Relaxed structures: P63/mmc La(0001) on I4/m Nb5Se4(100)

11 cells of La(0001) on 4 of Nb5Se4(100), with [5-4-10] along [010]; the film is strained by +3.8% and −1.9% in the plane and −1.0% along its normal. The learned potential PET-MAD placed the film on the substrate, for up to three pairs of terminations. DFT then relaxed up to 6 Å on each side of the interface, with the rest of the substrate held and the rest of the film rigid, and the same atoms of each slab alone.

The interface (La44Nb60Se48), relaxed in r2SCAN+rVV10:
152
Lattice="0 9.9042 0 -13.7772 0 0 0 0 40.32" pbc="T T F"
Se -13.771 0.699 7.233
Se -10.327 0.699 7.233
Se -6.883 0.699 7.233
Se -3.438 0.699 7.233
Nb -12.053 9.032 8.622
Nb -8.609 9.032 8.622
Nb -5.165 9.032 8.622
Nb -1.721 9.032 8.622
Nb -12.05 1.605 9.111
Nb -8.605 1.605 9.111
Nb -5.161 1.605 9.111
Nb -1.717 1.605 9.111
Se -13.775 7.301 9.86
Se -10.331 7.301 9.86
Se -6.887 7.301 9.86
Se -3.442 7.301 9.86
Nb -13.771 9.894 10.65
Nb -10.327 9.894 10.65
Nb -6.883 9.894 10.65
Nb -3.438 9.894 10.65
Se -13.776 2.723 10.91
Se -10.331 2.723 10.91
Se -6.887 2.723 10.91
Se -3.443 2.723 10.91
Nb -12.052 7.973 11.819
Nb -8.607 7.973 11.819
Nb -5.163 7.973 11.819
Nb -1.719 7.973 11.819
Nb -12.051 1.338 12.418
Nb -8.607 1.338 12.418
Nb -5.163 1.338 12.418
Nb -1.718 1.338 12.418
Se -12.056 5.503 12.63
Se -8.611 5.503 12.63
Se -5.167 5.503 12.63
Se -1.723 5.503 12.63
Se -13.776 9.384 13.356
Se -10.331 9.384 13.356
Se -6.887 9.384 13.356
Se -3.443 9.384 13.356
Nb -10.332 3.683 13.459
Nb -6.887 3.683 13.459
Nb -3.443 3.683 13.459
Nb 0.001 3.683 13.459
Nb -10.333 6.886 14.168
Nb -6.889 6.886 14.168
Nb -3.444 6.886 14.168
Nb 0 6.886 14.168
Se -12.055 2.161 14.846
Se -8.611 2.161 14.846
Se -5.166 2.161 14.846
Se -1.722 2.161 14.846
Nb -12.055 4.952 15.422
Nb -8.611 4.952 15.422
Nb -5.166 4.952 15.422
Nb -1.722 4.952 15.422
Se -12.055 7.744 15.998
Se -8.611 7.744 15.998
Se -5.166 7.744 15.998
Se -1.722 7.744 15.998
Nb -10.333 3.018 16.675
Nb -6.889 3.018 16.675
Nb -3.444 3.018 16.675
Nb 0 3.018 16.675
Nb -6.878 6.196 17.34
Nb -10.332 6.231 17.365
Nb -3.447 6.242 17.398
Nb -0.011 6.224 17.36
Se -10.339 0.457 17.556
Se -3.429 0.494 17.61
Se -6.867 0.64 17.693
Se -0.015 0.608 17.703
Se -12.045 4.371 18.156
Se -8.62 4.372 18.167
Se -5.145 4.363 18.191
Se -1.745 4.361 18.179
Nb -12.19 8.526 18.53
Nb -8.493 8.585 18.488
Nb -5.255 8.61 18.502
Nb -1.603 8.538 18.557
Nb -11.857 1.96 19.139
Nb -8.81 1.97 19.151
Nb -4.94 1.999 19.228
Nb -1.916 1.984 19.219
Se -6.86 6.818 19.832
Se -10.317 7.022 19.892
Se -0.025 6.618 19.991
Se -3.472 7.05 19.978
Nb -10.347 9.79 20.279
Nb -3.434 9.827 20.343
Nb -13.77 0.131 20.379
Nb -6.891 0.218 20.363
Se -13.737 2.829 20.9
Se -10.37 3.337 20.921
Se -6.881 2.958 21.032
Se -3.359 3.324 21.202
Nb -8.38 8.117 21.426
Nb -12.258 8.048 21.491
Nb -5.467 8.178 21.519
Nb -1.496 8.098 21.563
Nb -8.939 1.41 21.995
Nb -1.841 1.311 22.124
Nb -11.775 1.391 22.077
Nb -4.952 1.361 22.079
La -0.359 5.034 22.755
La -3.95 5.963 23.014
Se -10.283 9.141 22.987
Se -3.499 9.2 23.056
Se -13.662 9.616 23.12
Se -7.031 9.812 23.111
La -10.388 4.376 23.694
La -6.807 3.209 24.14
La -3.117 2.632 24.434
La -8.075 7.252 24.529
La -12.071 7.508 24.74
La -13.236 2.07 24.976
La -9.496 1.092 25.151
La -1.685 8.563 25.257
La -5.27 9.559 25.42
La -2.259 5.073 26.976
La -5.917 6.074 27.069
La -8.66 3.632 27.444
La -12.313 4.301 27.418
La -4.971 2.602 27.633
La -1.365 1.612 27.685
La -9.977 6.968 27.744
La -11.336 0.557 27.779
La -13.626 7.729 27.832
La -7.487 9.547 27.788
La -3.608 8.502 27.951
La -5.285 0.188 30.619
La -9.042 1.089 30.619
La -12.799 1.989 30.619
La -2.78 2.889 30.619
La -6.537 3.79 30.619
La -10.294 4.69 30.619
La -0.275 5.59 30.619
La -4.032 6.491 30.619
La -7.789 7.391 30.619
La -11.547 8.292 30.619
La -1.527 9.192 30.619
La -3.164 0.757 33.376
La -6.921 1.658 33.376
La -10.679 2.558 33.376
La -0.659 3.458 33.376
La -4.416 4.359 33.376
La -8.174 5.259 33.376
La -11.931 6.16 33.376
La -1.911 7.06 33.376
La -5.669 7.96 33.376
La -9.426 8.861 33.376
La -13.184 9.761 33.376

The strained slab of P63/mmc La(0001) alone (La44), relaxed in r2SCAN+rVV10:
44
Lattice="0 9.9042 0 -13.7772 0 0 0 0 22.4" pbc="T T F"
La -4.895 0.732 6.885
La -8.652 1.627 6.854
La -12.405 2.519 6.885
La -2.396 3.436 6.86
La -6.14 4.316 6.864
La -9.901 5.229 6.877
La -13.667 6.128 6.862
La -3.629 7.019 6.873
La -7.41 7.933 6.88
La -11.15 8.828 6.868
La -1.138 9.726 6.874
La -6.987 0.135 9.676
La -10.737 1.029 9.675
La -0.726 1.933 9.671
La -4.478 2.838 9.686
La -8.234 3.73 9.668
La -11.994 4.638 9.678
La -1.973 5.534 9.681
La -5.733 6.434 9.667
La -9.489 7.336 9.685
La -13.248 8.237 9.671
La -3.225 9.134 9.675
La -4.877 0.319 12.75
La -8.635 1.219 12.75
La -12.392 2.119 12.75
La -2.372 3.02 12.75
La -6.13 3.92 12.75
La -9.887 4.82 12.75
La -13.645 5.721 12.75
La -3.625 6.621 12.75
La -7.382 7.522 12.75
La -11.14 8.422 12.75
La -1.12 9.322 12.75
La -2.757 0.888 15.507
La -6.514 1.788 15.507
La -10.272 2.688 15.507
La -0.252 3.589 15.507
La -4.009 4.489 15.507
La -7.767 5.39 15.507
La -11.524 6.29 15.507
La -1.504 7.19 15.507
La -5.262 8.091 15.507
La -9.019 8.991 15.507
La -12.777 9.892 15.507
